Relaxed point defects in Ta5Mo4Fe (P4/mmm)

Each is one defect in a periodic cell, named by the atoms that it adds and removes. Nearby atoms may have rearranged, and its site needn't be the most stable one. Unless it was free, the lattice is the bulk crystal's, which may come from another functional.

Sc in place of one Mo atom (Fe16Mo63ScTa80, net moment 0.5 μB), relaxed in r2SCAN:
160
Lattice="6.3975 6.3975 0 6.3975 -6.3975 0 0 0 -31.739" pbc="T T T"
Mo 4.797 -4.798 -30.14
Mo 1.599 -1.6 -30.14
Mo 4.798 -1.599 -30.142
Mo 7.997 -1.598 -30.14
Mo 1.599 1.599 -30.101
Mo 4.799 1.599 -30.14
Mo 7.997 1.599 -30.133
Mo 4.798 4.798 -30.142
Ta 6.357 -3.159 -28.544
Ta 3.239 -0.04 -28.544
Ta 6.406 0.008 -28.507
Ta 9.588 0.008 -28.507
Ta 3.239 3.239 -28.544
Ta 6.406 3.191 -28.507
Ta 9.588 3.191 -28.507
Ta 6.357 6.357 -28.544
Mo 4.831 -4.798 -26.885
Mo 1.599 -1.566 -26.885
Mo 4.798 -1.599 -26.888
Mo 7.997 -1.633 -26.885
Sc 1.599 1.599 -26.912
Mo 4.765 1.599 -26.885
Mo 7.997 1.599 -26.892
Mo 4.798 4.798 -26.888
Ta 6.354 -3.155 -25.261
Ta 3.242 -0.044 -25.261
Ta 6.406 0.008 -25.309
Ta 9.588 0.008 -25.309
Ta 3.242 3.242 -25.261
Ta 6.406 3.191 -25.309
Ta 9.588 3.191 -25.309
Ta 6.354 6.354 -25.261
Fe 4.798 -1.599 -23.79
Fe 7.997 -1.585 -23.786
Fe 1.599 1.599 -23.825
Fe 4.813 1.599 -23.786
Fe 7.997 1.599 -23.801
Fe 11.181 1.599 -23.786
Fe 4.798 4.798 -23.79
Fe 7.997 4.783 -23.786
Ta 3.198 -3.199 -22.293
Ta 6.4 -3.201 -22.275
Ta 0.003 0.003 -22.275
Ta 3.196 0.003 -22.275
Ta 6.398 0.001 -22.293
Ta 9.596 0.001 -22.293
Ta 3.196 3.196 -22.275
Ta 6.398 3.198 -22.293
Mo 4.798 -1.599 -20.713
Mo 7.997 -1.597 -20.71
Mo 1.599 1.599 -20.715
Mo 4.8 1.599 -20.71
Mo 7.997 1.599 -20.715
Mo 11.194 1.599 -20.71
Mo 4.798 4.798 -20.713
Mo 7.997 4.796 -20.71
Ta 3.199 -3.199 -19.098
Ta 6.397 -3.198 -19.095
Ta 3.2 -0.001 -19.095
Ta 6.398 0 -19.098
Ta 9.596 0 -19.098
Ta 3.2 3.2 -19.095
Ta 6.398 3.199 -19.098
Ta 6.397 6.397 -19.095
Mo 4.798 -4.798 -17.476
Mo 1.599 -1.6 -17.476
Mo 4.798 -1.599 -17.476
Mo 7.997 -1.599 -17.476
Mo 1.599 1.599 -17.474
Mo 4.798 1.599 -17.476
Mo 7.997 1.599 -17.479
Mo 4.798 4.798 -17.476
Ta 3.198 -3.199 -15.864
Ta 6.398 -3.199 -15.864
Ta 0 0 -15.864
Ta 3.199 0 -15.864
Ta 6.398 0 -15.864
Ta 9.596 0 -15.864
Ta 3.199 3.199 -15.864
Ta 6.398 3.198 -15.864
Mo 4.797 -4.798 -14.252
Mo 1.599 -1.6 -14.252
Mo 4.798 -1.599 -14.251
Mo 7.997 -1.599 -14.252
Mo 1.599 1.599 -14.251
Mo 4.799 1.599 -14.252
Mo 7.997 1.599 -14.251
Mo 4.798 4.798 -14.251
Ta 3.199 -3.199 -12.631
Ta 6.397 -3.199 -12.631
Ta 0 0 -12.631
Ta 3.199 0 -12.631
Ta 6.398 0 -12.631
Ta 9.596 0 -12.631
Ta 3.199 3.199 -12.631
Ta 6.398 3.199 -12.631
Mo 4.799 -4.798 -11.016
Mo 1.599 -1.599 -11.016
Mo 4.798 -1.599 -11.017
Mo 7.997 -1.6 -11.016
Mo 1.599 1.599 -11.016
Mo 4.798 1.599 -11.016
Mo 7.997 1.599 -11.016
Mo 4.798 4.798 -11.017
Ta 3.199 -3.199 -9.442
Ta 6.397 -3.199 -9.441
Ta 0 0 -9.441
Ta 3.199 0 -9.441
Ta 6.397 0 -9.442
Ta 9.596 0 -9.442
Ta 3.199 3.199 -9.441
Ta 6.397 3.199 -9.442
Fe 4.797 -4.798 -7.939
Fe 1.599 -1.6 -7.939
Fe 4.798 -1.599 -7.941
Fe 7.997 -1.598 -7.939
Fe 1.599 1.599 -7.938
Fe 4.799 1.599 -7.939
Fe 7.997 1.599 -7.939
Fe 4.798 4.798 -7.941
Ta 3.198 -3.199 -6.437
Ta 6.397 -3.198 -6.433
Ta 0 0 -6.433
Ta 3.199 0 -6.433
Ta 6.398 0 -6.437
Ta 9.596 0 -6.437
Ta 3.199 3.199 -6.433
Ta 6.398 3.198 -6.437
Mo 4.799 -4.798 -4.861
Mo 1.599 -1.598 -4.861
Mo 4.798 -1.599 -4.864
Mo 7.997 -1.6 -4.861
Mo 1.599 1.599 -4.858
Mo 4.797 1.599 -4.861
Mo 7.997 1.599 -4.859
Mo 4.798 4.798 -4.864
Ta 3.199 -3.198 -3.248
Ta 6.398 -3.199 -3.243
Ta 0 0 -3.243
Ta 3.199 0 -3.243
Ta 6.397 0 -3.248
Ta 9.597 0 -3.248
Ta 3.199 3.199 -3.243
Ta 6.397 3.199 -3.248
Mo 4.798 -1.599 -1.63
Mo 7.997 -1.597 -1.627
Mo 1.599 1.599 -1.611
Mo 4.8 1.599 -1.627
Mo 7.997 1.599 -1.625
Mo 11.194 1.599 -1.627
Mo 4.798 4.798 -1.63
Mo 7.997 4.796 -1.627
Ta 6.399 -3.201 -0.013
Ta 0.002 0.002 -0.013
Ta 3.197 0.002 -0.013
Ta 6.4 0.002 -0.011
Ta 9.594 0.002 -0.011
Ta 3.197 3.197 -0.013
Ta 6.4 3.196 -0.011
Ta 9.594 3.196 -0.011

Sc in place of one Fe atom (Fe15Mo64ScTa80, net moment 2.3 μB), relaxed in r2SCAN:
160
Lattice="6.3975 6.3975 0 6.3975 -6.3975 0 0 0 -31.739" pbc="T T T"
Mo 4.798 -1.599 -30.138
Mo 7.997 -1.597 -30.142
Mo 1.599 1.599 -30.128
Mo 4.8 1.599 -30.142
Mo 7.997 1.599 -30.138
Mo 11.193 1.599 -30.142
Mo 4.798 4.798 -30.138
Mo 7.997 4.796 -30.142
Ta 6.397 -3.199 -28.528
Ta 0 0 -28.528
Ta 3.199 0 -28.528
Ta 6.401 0.004 -28.516
Ta 9.592 0.004 -28.516
Ta 3.199 3.199 -28.528
Ta 6.401 3.195 -28.516
Ta 9.592 3.195 -28.516
Mo 4.798 -1.599 -26.903
Mo 7.997 -1.589 -26.909
Mo 1.599 1.599 -26.868
Mo 4.808 1.599 -26.909
Mo 7.997 1.599 -26.9
Mo 11.186 1.599 -26.909
Mo 4.798 4.798 -26.903
Mo 7.997 4.788 -26.909
Ta 6.337 -3.138 -25.356
Ta 3.26 -0.061 -25.356
Ta 3.26 3.26 -25.356
Ta 6.337 6.337 -25.356
Ta 6.413 0.016 -25.309
Ta 9.58 0.016 -25.309
Ta 6.413 3.183 -25.309
Ta 9.58 3.183 -25.309
Fe 4.811 -4.798 -23.804
Fe 1.599 -1.586 -23.804
Fe 4.798 -1.599 -23.804
Fe 7.997 -1.613 -23.804
Sc 1.599 1.599 -23.804
Fe 4.785 1.599 -23.804
Fe 7.997 1.599 -23.804
Fe 4.798 4.798 -23.804
Ta 6.337 -3.138 -22.252
Ta 3.26 -0.061 -22.252
Ta 6.413 0.016 -22.3
Ta 9.58 0.016 -22.3
Ta 6.413 3.183 -22.3
Ta 9.58 3.183 -22.3
Ta 3.26 3.26 -22.252
Ta 6.337 6.337 -22.252
Mo 4.798 -1.599 -20.705
Mo 7.997 -1.589 -20.699
Mo 1.599 1.599 -20.74
Mo 4.808 1.599 -20.699
Mo 7.997 1.599 -20.708
Mo 11.186 1.599 -20.699
Mo 4.798 4.798 -20.705
Mo 7.997 4.788 -20.699
Ta 6.397 -3.199 -19.081
Ta 0 0 -19.081
Ta 3.199 0 -19.081
Ta 6.401 0.004 -19.093
Ta 9.592 0.004 -19.093
Ta 3.199 3.199 -19.081
Ta 6.401 3.195 -19.093
Ta 9.592 3.195 -19.093
Mo 4.798 -1.599 -17.471
Mo 7.997 -1.597 -17.467
Mo 1.599 1.599 -17.481
Mo 4.8 1.599 -17.467
Mo 7.997 1.599 -17.47
Mo 11.193 1.599 -17.467
Mo 4.798 4.798 -17.471
Mo 7.997 4.796 -17.467
Ta 3.199 -3.199 -15.857
Ta 6.397 -3.198 -15.859
Ta 0 0 -15.859
Ta 3.199 0 -15.859
Ta 6.398 0 -15.857
Ta 9.596 0 -15.857
Ta 3.199 3.199 -15.859
Ta 6.398 3.199 -15.857
Mo 4.798 -4.798 -14.246
Mo 1.599 -1.599 -14.246
Mo 4.798 -1.599 -14.244
Mo 7.997 -1.6 -14.246
Mo 1.599 1.599 -14.245
Mo 4.798 1.599 -14.246
Mo 7.997 1.599 -14.246
Mo 4.798 4.798 -14.244
Ta 3.199 -3.199 -12.625
Ta 6.398 -3.199 -12.627
Ta 0 0 -12.627
Ta 3.199 0 -12.627
Ta 6.398 0 -12.625
Ta 9.596 0 -12.625
Ta 3.199 3.199 -12.627
Ta 6.398 3.199 -12.625
Mo 4.798 -4.798 -11.011
Mo 1.599 -1.6 -11.011
Mo 4.798 -1.599 -11.01
Mo 7.997 -1.599 -11.011
Mo 1.599 1.599 -11.01
Mo 4.799 1.599 -11.011
Mo 7.997 1.599 -11.012
Mo 4.798 4.798 -11.01
Ta 3.199 -3.199 -9.437
Ta 6.397 -3.198 -9.438
Ta 0 0 -9.438
Ta 3.199 0 -9.438
Ta 6.397 0 -9.437
Ta 9.596 0 -9.437
Ta 3.199 3.199 -9.438
Ta 6.397 3.199 -9.437
Fe 4.798 -4.798 -7.935
Fe 1.599 -1.599 -7.935
Fe 4.798 -1.599 -7.935
Fe 7.997 -1.6 -7.935
Fe 1.599 1.599 -7.935
Fe 4.798 1.599 -7.935
Fe 7.997 1.599 -7.935
Fe 4.798 4.798 -7.935
Ta 3.199 -3.199 -6.432
Ta 6.397 -3.198 -6.432
Ta 0 0 -6.432
Ta 3.199 0 -6.432
Ta 6.397 0 -6.432
Ta 9.596 0 -6.432
Ta 3.199 3.199 -6.432
Ta 6.397 3.199 -6.432
Mo 4.798 -4.798 -4.858
Mo 1.599 -1.6 -4.858
Mo 4.798 -1.599 -4.86
Mo 7.997 -1.599 -4.858
Mo 1.599 1.599 -4.859
Mo 4.799 1.599 -4.858
Mo 7.997 1.599 -4.858
Mo 4.798 4.798 -4.86
Ta 3.199 -3.199 -3.244
Ta 6.398 -3.199 -3.242
Ta 0 0 -3.242
Ta 3.199 0 -3.242
Ta 6.398 0 -3.244
Ta 9.596 0 -3.244
Ta 3.199 3.199 -3.242
Ta 6.398 3.199 -3.244
Mo 4.798 -4.798 -1.624
Mo 1.599 -1.599 -1.624
Mo 4.798 -1.599 -1.625
Mo 7.997 -1.6 -1.624
Mo 1.599 1.599 -1.625
Mo 4.798 1.599 -1.624
Mo 7.997 1.599 -1.623
Mo 4.798 4.798 -1.625
Ta 3.199 -3.199 -0.013
Ta 6.397 -3.198 -0.011
Ta 0 0 -0.011
Ta 3.199 0 -0.011
Ta 6.398 0 -0.013
Ta 9.596 0 -0.013
Ta 3.199 3.199 -0.011
Ta 6.398 3.199 -0.013

W in place of one Ta atom (Fe16Mo64Ta79W), relaxed in r2SCAN:
160
Lattice="6.3975 6.3975 0 6.3975 -6.3975 0 0 0 -31.739" pbc="T T T"
Mo 4.811 -4.811 -30.14
Mo 1.586 -1.586 -30.14
Mo 4.795 -1.603 -30.127
Mo 8 -1.603 -30.127
Mo 1.586 1.586 -30.14
Mo 4.795 1.603 -30.127
Mo 8 1.603 -30.127
Mo 4.811 4.811 -30.14
Ta 3.199 -3.199 -28.507
Ta 6.397 -3.2 -28.509
Ta 0 0 -28.508
Ta 3.197 0 -28.509
Ta 6.397 0 -28.508
Ta 9.598 0 -28.509
Ta 3.199 3.199 -28.507
Ta 6.397 3.2 -28.509
Mo 4.798 -4.798 -26.894
Mo 1.599 -1.599 -26.894
Mo 4.798 -1.6 -26.89
Mo 7.997 -1.6 -26.89
Mo 1.599 1.599 -26.894
Mo 4.798 1.6 -26.89
Mo 7.997 1.6 -26.89
Mo 4.798 4.798 -26.894
Ta 3.199 -3.199 -25.313
Ta 6.397 -3.2 -25.315
Ta 0 0 -25.313
Ta 3.198 0 -25.315
Ta 6.397 0 -25.314
Ta 9.597 0 -25.315
Ta 3.199 3.199 -25.313
Ta 6.397 3.2 -25.315
Fe 4.798 -4.798 -23.809
Fe 1.599 -1.599 -23.809
Fe 4.798 -1.6 -23.808
Fe 7.997 -1.6 -23.808
Fe 1.599 1.599 -23.809
Fe 4.798 1.6 -23.808
Fe 7.997 1.6 -23.808
Fe 4.798 4.798 -23.809
Ta 3.199 -3.199 -22.302
Ta 6.397 -3.199 -22.303
Ta 0 0 -22.302
Ta 3.199 0 -22.303
Ta 6.397 0 -22.303
Ta 9.596 0 -22.303
Ta 3.199 3.199 -22.302
Ta 6.397 3.199 -22.303
Mo 4.798 -4.798 -20.725
Mo 1.599 -1.599 -20.725
Mo 4.798 -1.599 -20.725
Mo 7.997 -1.599 -20.725
Mo 1.599 1.599 -20.725
Mo 4.798 1.599 -20.725
Mo 7.997 1.599 -20.725
Mo 4.798 4.798 -20.725
Ta 3.199 -3.199 -19.107
Ta 6.397 -3.199 -19.107
Ta 0 0 -19.107
Ta 3.199 0 -19.107
Ta 6.397 0 -19.107
Ta 9.596 0 -19.107
Ta 3.199 3.199 -19.107
Ta 6.397 3.199 -19.107
Mo 4.798 -4.798 -17.485
Mo 1.599 -1.599 -17.485
Mo 4.798 -1.599 -17.485
Mo 7.997 -1.599 -17.485
Mo 1.599 1.599 -17.485
Mo 4.798 1.599 -17.485
Mo 7.997 1.599 -17.485
Mo 4.798 4.798 -17.485
Ta 3.199 -3.199 -15.869
Ta 6.397 -3.199 -15.869
Ta 0 0 -15.869
Ta 3.199 0 -15.869
Ta 6.397 0 -15.869
Ta 9.596 0 -15.869
Ta 3.199 3.199 -15.869
Ta 6.397 3.199 -15.869
Mo 4.798 -4.798 -14.254
Mo 1.599 -1.599 -14.254
Mo 4.798 -1.599 -14.254
Mo 7.997 -1.599 -14.254
Mo 1.599 1.599 -14.254
Mo 4.798 1.599 -14.254
Mo 7.997 1.599 -14.254
Mo 4.798 4.798 -14.254
Ta 3.199 -3.199 -12.632
Ta 6.397 -3.199 -12.632
Ta 0 0 -12.632
Ta 3.199 0 -12.632
Ta 6.397 0 -12.632
Ta 9.596 0 -12.632
Ta 3.199 3.199 -12.632
Ta 6.397 3.199 -12.632
Mo 4.798 -4.798 -11.014
Mo 1.599 -1.599 -11.014
Mo 4.798 -1.599 -11.014
Mo 7.997 -1.599 -11.014
Mo 1.599 1.599 -11.014
Mo 4.798 1.599 -11.014
Mo 7.997 1.599 -11.014
Mo 4.798 4.798 -11.014
Ta 3.199 -3.199 -9.437
Ta 6.397 -3.199 -9.436
Ta 0 0 -9.437
Ta 3.199 0 -9.436
Ta 6.397 0 -9.436
Ta 9.596 0 -9.436
Ta 3.199 3.199 -9.437
Ta 6.397 3.199 -9.436
Fe 4.798 -4.798 -7.93
Fe 1.599 -1.599 -7.93
Fe 4.798 -1.6 -7.931
Fe 7.997 -1.6 -7.931
Fe 1.599 1.599 -7.93
Fe 4.798 1.6 -7.931
Fe 7.997 1.6 -7.931
Fe 4.798 4.798 -7.93
Ta 3.199 -3.199 -6.426
Ta 6.397 -3.2 -6.424
Ta 0 0 -6.426
Ta 3.198 0 -6.424
Ta 6.397 0 -6.425
Ta 9.597 0 -6.424
Ta 3.199 3.199 -6.426
Ta 6.397 3.2 -6.424
Mo 4.798 -4.798 -4.845
Mo 1.599 -1.599 -4.845
Mo 4.798 -1.6 -4.849
Mo 7.997 -1.6 -4.849
Mo 1.599 1.599 -4.845
Mo 4.798 1.6 -4.849
Mo 7.997 1.6 -4.849
Mo 4.798 4.798 -4.845
Ta 3.199 -3.199 -3.232
Ta 6.397 -3.2 -3.23
Ta 0 0 -3.231
Ta 3.197 0 -3.23
Ta 6.397 0 -3.231
Ta 9.598 0 -3.23
Ta 3.199 3.199 -3.232
Ta 6.397 3.2 -3.23
Mo 4.811 -4.811 -1.599
Mo 1.586 -1.586 -1.599
Mo 4.795 -1.603 -1.612
Mo 8 -1.603 -1.612
Mo 1.586 1.586 -1.599
Mo 4.795 1.603 -1.612
Mo 8 1.603 -1.612
Mo 4.811 4.811 -1.599
Ta 3.199 -3.199 0
Ta 6.397 -3.2 0
W 0 0 0
Ta 3.198 0 0
Ta 6.397 0 0
Ta 9.597 0 0
Ta 3.199 3.199 0
Ta 6.397 3.2 0

W in place of one Mo atom (Fe16Mo63Ta80W), relaxed in r2SCAN:
160
Lattice="6.3975 6.3975 0 6.3975 -6.3975 0 0 0 -31.739" pbc="T T T"
Mo 4.803 -4.798 -30.125
Mo 1.599 -1.594 -30.125
Mo 4.798 -1.599 -30.125
Mo 7.997 -1.605 -30.125
W 1.599 1.599 -30.126
Mo 4.793 1.599 -30.125
Mo 7.997 1.599 -30.125
Mo 4.798 4.798 -30.125
Ta 6.395 -3.196 -28.499
Ta 3.202 -0.003 -28.499
Ta 6.398 0.001 -28.503
Ta 9.596 0.001 -28.503
Ta 3.202 3.202 -28.499
Ta 6.398 3.198 -28.503
Ta 9.596 3.198 -28.503
Ta 6.395 6.395 -28.499
Mo 4.797 -4.798 -26.884
Mo 1.599 -1.6 -26.884
Mo 4.798 -1.599 -26.884
Mo 7.997 -1.598 -26.884
Mo 1.599 1.599 -26.89
Mo 4.799 1.599 -26.884
Mo 7.997 1.599 -26.886
Mo 4.798 4.798 -26.884
Ta 3.199 -3.199 -25.309
Ta 6.398 -3.199 -25.308
Ta 0.001 0.001 -25.308
Ta 3.198 0.001 -25.308
Ta 6.397 0 -25.309
Ta 9.596 0 -25.309
Ta 3.198 3.198 -25.308
Ta 6.397 3.199 -25.309
Fe 4.798 -4.798 -23.803
Fe 1.599 -1.599 -23.803
Fe 4.798 -1.599 -23.803
Fe 7.997 -1.6 -23.803
Fe 1.599 1.599 -23.805
Fe 4.798 1.599 -23.803
Fe 7.997 1.599 -23.804
Fe 4.798 4.798 -23.803
Ta 3.199 -3.199 -22.299
Ta 6.397 -3.199 -22.298
Ta 0 0 -22.298
Ta 3.199 0 -22.298
Ta 6.397 0 -22.299
Ta 9.596 0 -22.299
Ta 3.199 3.199 -22.298
Ta 6.397 3.199 -22.299
Mo 4.798 -4.798 -20.722
Mo 1.599 -1.599 -20.722
Mo 4.798 -1.599 -20.722
Mo 7.997 -1.599 -20.722
Mo 1.599 1.599 -20.723
Mo 4.798 1.599 -20.722
Mo 7.997 1.599 -20.722
Mo 4.798 4.798 -20.722
Ta 3.199 -3.199 -19.105
Ta 6.397 -3.199 -19.105
Ta 0 0 -19.105
Ta 3.199 0 -19.105
Ta 6.398 0 -19.105
Ta 9.596 0 -19.105
Ta 3.199 3.199 -19.105
Ta 6.398 3.199 -19.105
Mo 4.798 -4.798 -17.483
Mo 1.599 -1.599 -17.483
Mo 4.798 -1.599 -17.484
Mo 7.997 -1.599 -17.483
Mo 1.599 1.599 -17.484
Mo 4.798 1.599 -17.483
Mo 7.997 1.599 -17.483
Mo 4.798 4.798 -17.484
Ta 3.199 -3.199 -15.869
Ta 6.397 -3.199 -15.869
Ta 0 0 -15.869
Ta 3.199 0 -15.869
Ta 6.397 0 -15.869
Ta 9.596 0 -15.869
Ta 3.199 3.199 -15.869
Ta 6.397 3.199 -15.869
Mo 4.798 -4.798 -14.255
Mo 1.599 -1.599 -14.255
Mo 4.798 -1.599 -14.255
Mo 7.997 -1.599 -14.255
Mo 1.599 1.599 -14.255
Mo 4.798 1.599 -14.255
Mo 7.997 1.599 -14.255
Mo 4.798 4.798 -14.255
Ta 3.199 -3.199 -12.634
Ta 6.397 -3.199 -12.634
Ta 0 0 -12.634
Ta 3.199 0 -12.634
Ta 6.397 0 -12.634
Ta 9.596 0 -12.634
Ta 3.199 3.199 -12.634
Ta 6.397 3.199 -12.634
Mo 4.798 -4.798 -11.016
Mo 1.599 -1.599 -11.016
Mo 4.798 -1.599 -11.016
Mo 7.997 -1.599 -11.016
Mo 1.599 1.599 -11.016
Mo 4.798 1.599 -11.016
Mo 7.997 1.599 -11.016
Mo 4.798 4.798 -11.016
Ta 3.199 -3.199 -9.44
Ta 6.398 -3.199 -9.44
Ta 0 0 -9.44
Ta 3.199 0 -9.44
Ta 6.397 0 -9.44
Ta 9.596 0 -9.44
Ta 3.199 3.199 -9.44
Ta 6.397 3.199 -9.44
Fe 4.798 -4.798 -7.935
Fe 1.599 -1.599 -7.935
Fe 4.798 -1.599 -7.935
Fe 7.997 -1.599 -7.935
Fe 1.599 1.599 -7.935
Fe 4.798 1.599 -7.935
Fe 7.997 1.599 -7.935
Fe 4.798 4.798 -7.935
Ta 3.199 -3.199 -6.43
Ta 6.397 -3.199 -6.43
Ta 0 0 -6.43
Ta 3.199 0 -6.43
Ta 6.397 0 -6.43
Ta 9.596 0 -6.43
Ta 3.199 3.199 -6.43
Ta 6.397 3.199 -6.43
Mo 4.798 -4.798 -4.854
Mo 1.599 -1.599 -4.854
Mo 4.798 -1.599 -4.854
Mo 7.997 -1.599 -4.854
Mo 1.599 1.599 -4.852
Mo 4.798 1.599 -4.854
Mo 7.997 1.599 -4.854
Mo 4.798 4.798 -4.854
Ta 3.199 -3.199 -3.237
Ta 6.398 -3.199 -3.237
Ta 0 0 -3.237
Ta 3.198 0 -3.237
Ta 6.397 0 -3.237
Ta 9.596 0 -3.237
Ta 3.198 3.198 -3.237
Ta 6.397 3.199 -3.237
Mo 4.797 -4.798 -1.616
Mo 1.599 -1.6 -1.616
Mo 4.798 -1.599 -1.616
Mo 7.997 -1.598 -1.616
Mo 1.599 1.599 -1.609
Mo 4.799 1.599 -1.616
Mo 7.997 1.599 -1.615
Mo 4.798 4.798 -1.616
Ta 6.394 -3.195 -0.004
Ta 3.202 -0.003 -0.004
Ta 6.398 0.001 0
Ta 9.595 0.001 0
Ta 3.202 3.202 -0.004
Ta 6.398 3.198 0
Ta 9.595 3.198 0
Ta 6.394 6.394 -0.004

W in place of one Fe atom (Fe15Mo64Ta80W, net moment 1 μB), relaxed in r2SCAN:
160
Lattice="6.3975 6.3975 0 6.3975 -6.3975 0 0 0 -31.739" pbc="T T T"
Mo 4.798 -1.599 -30.134
Mo 7.997 -1.598 -30.139
Mo 1.599 1.599 -30.142
Mo 4.8 1.599 -30.139
Mo 7.997 1.599 -30.134
Mo 11.194 1.599 -30.139
Mo 4.798 4.798 -30.134
Mo 7.997 4.796 -30.139
Ta 6.395 -3.197 -28.525
Ta 3.201 -0.002 -28.525
Ta 6.399 0.002 -28.512
Ta 9.594 0.002 -28.512
Ta 3.201 3.201 -28.525
Ta 6.399 3.197 -28.512
Ta 9.594 3.197 -28.512
Ta 6.395 6.395 -28.525
Mo 4.798 -1.599 -26.9
Mo 7.997 -1.591 -26.905
Mo 1.599 1.599 -26.931
Mo 4.806 1.599 -26.905
Mo 7.997 1.599 -26.893
Mo 11.188 1.599 -26.905
Mo 4.798 4.798 -26.9
Mo 7.997 4.79 -26.905
Ta 6.381 -3.183 -25.336
Ta 3.215 -0.016 -25.336
Ta 6.401 0.004 -25.31
Ta 9.592 0.004 -25.31
Ta 3.215 3.215 -25.336
Ta 6.401 3.195 -25.31
Ta 9.592 3.195 -25.31
Ta 6.381 6.381 -25.336
Fe 4.807 -4.798 -23.804
Fe 1.599 -1.59 -23.804
Fe 4.798 -1.599 -23.804
Fe 7.997 -1.609 -23.804
W 1.599 1.599 -23.804
Fe 4.789 1.599 -23.804
Fe 7.997 1.599 -23.804
Fe 4.798 4.798 -23.804
Ta 6.381 -3.183 -22.273
Ta 3.215 -0.016 -22.273
Ta 6.401 0.004 -22.298
Ta 9.592 0.004 -22.298
Ta 3.215 3.215 -22.273
Ta 6.401 3.195 -22.298
Ta 9.592 3.195 -22.298
Ta 6.381 6.381 -22.273
Mo 4.798 -1.599 -20.709
Mo 7.997 -1.591 -20.704
Mo 1.599 1.599 -20.677
Mo 4.806 1.599 -20.704
Mo 7.997 1.599 -20.716
Mo 11.188 1.599 -20.704
Mo 4.798 4.798 -20.709
Mo 7.997 4.79 -20.704
Ta 6.395 -3.197 -19.083
Ta 3.201 -0.002 -19.083
Ta 6.399 0.002 -19.096
Ta 9.594 0.002 -19.096
Ta 3.201 3.201 -19.083
Ta 6.399 3.197 -19.096
Ta 9.594 3.197 -19.096
Ta 6.395 6.395 -19.083
Mo 4.798 -1.599 -17.475
Mo 7.997 -1.598 -17.47
Mo 1.599 1.599 -17.467
Mo 4.8 1.599 -17.47
Mo 7.997 1.599 -17.474
Mo 11.194 1.599 -17.47
Mo 4.798 4.798 -17.475
Mo 7.997 4.796 -17.47
Ta 6.397 -3.198 -15.856
Ta 0 0 -15.856
Ta 3.199 0 -15.856
Ta 6.398 0.001 -15.86
Ta 9.596 0.001 -15.86
Ta 3.199 3.199 -15.856
Ta 6.398 3.198 -15.86
Ta 9.596 3.198 -15.86
Mo 4.798 -4.798 -14.246
Mo 1.599 -1.6 -14.246
Mo 4.798 -1.599 -14.248
Mo 7.997 -1.599 -14.246
Mo 1.599 1.599 -14.246
Mo 4.799 1.599 -14.246
Mo 7.997 1.599 -14.247
Mo 4.798 4.798 -14.248
Ta 3.199 -3.199 -12.627
Ta 6.397 -3.199 -12.626
Ta 0 0 -12.626
Ta 3.199 0 -12.626
Ta 6.397 0 -12.627
Ta 9.596 0 -12.627
Ta 3.199 3.199 -12.626
Ta 6.397 3.199 -12.627
Mo 4.798 -4.798 -11.011
Mo 1.599 -1.599 -11.011
Mo 4.798 -1.599 -11.012
Mo 7.997 -1.599 -11.011
Mo 1.599 1.599 -11.012
Mo 4.798 1.599 -11.011
Mo 7.997 1.599 -11.012
Mo 4.798 4.798 -11.012
Ta 3.199 -3.198 -9.438
Ta 6.398 -3.199 -9.437
Ta 0 0 -9.437
Ta 3.198 0 -9.437
Ta 6.397 0 -9.438
Ta 9.597 0 -9.438
Ta 3.198 3.198 -9.437
Ta 6.397 3.199 -9.438
Fe 4.799 -4.798 -7.935
Fe 1.599 -1.599 -7.935
Fe 4.798 -1.599 -7.935
Fe 7.997 -1.6 -7.935
Fe 1.599 1.599 -7.935
Fe 4.798 1.599 -7.935
Fe 7.997 1.599 -7.935
Fe 4.798 4.798 -7.935
Ta 3.199 -3.198 -6.432
Ta 6.398 -3.199 -6.432
Ta 0 0 -6.432
Ta 3.198 0 -6.432
Ta 6.397 0 -6.432
Ta 9.597 0 -6.432
Ta 3.198 3.198 -6.432
Ta 6.397 3.199 -6.432
Mo 4.798 -4.798 -4.858
Mo 1.599 -1.599 -4.858
Mo 4.798 -1.599 -4.857
Mo 7.997 -1.599 -4.858
Mo 1.599 1.599 -4.858
Mo 4.798 1.599 -4.858
Mo 7.997 1.599 -4.858
Mo 4.798 4.798 -4.857
Ta 3.199 -3.199 -3.242
Ta 6.397 -3.199 -3.243
Ta 0 0 -3.243
Ta 3.199 0 -3.243
Ta 6.397 0 -3.242
Ta 9.596 0 -3.242
Ta 3.199 3.199 -3.243
Ta 6.397 3.199 -3.242
Mo 4.798 -4.798 -1.623
Mo 1.599 -1.6 -1.623
Mo 4.798 -1.599 -1.622
Mo 7.997 -1.599 -1.623
Mo 1.599 1.599 -1.624
Mo 4.799 1.599 -1.623
Mo 7.997 1.599 -1.623
Mo 4.798 4.798 -1.622
Ta 6.397 -3.198 -0.013
Ta 0 0 -0.013
Ta 3.199 0 -0.013
Ta 6.398 0.001 -0.01
Ta 9.596 0.001 -0.01
Ta 3.199 3.199 -0.013
Ta 6.398 3.198 -0.01
Ta 9.596 3.198 -0.01
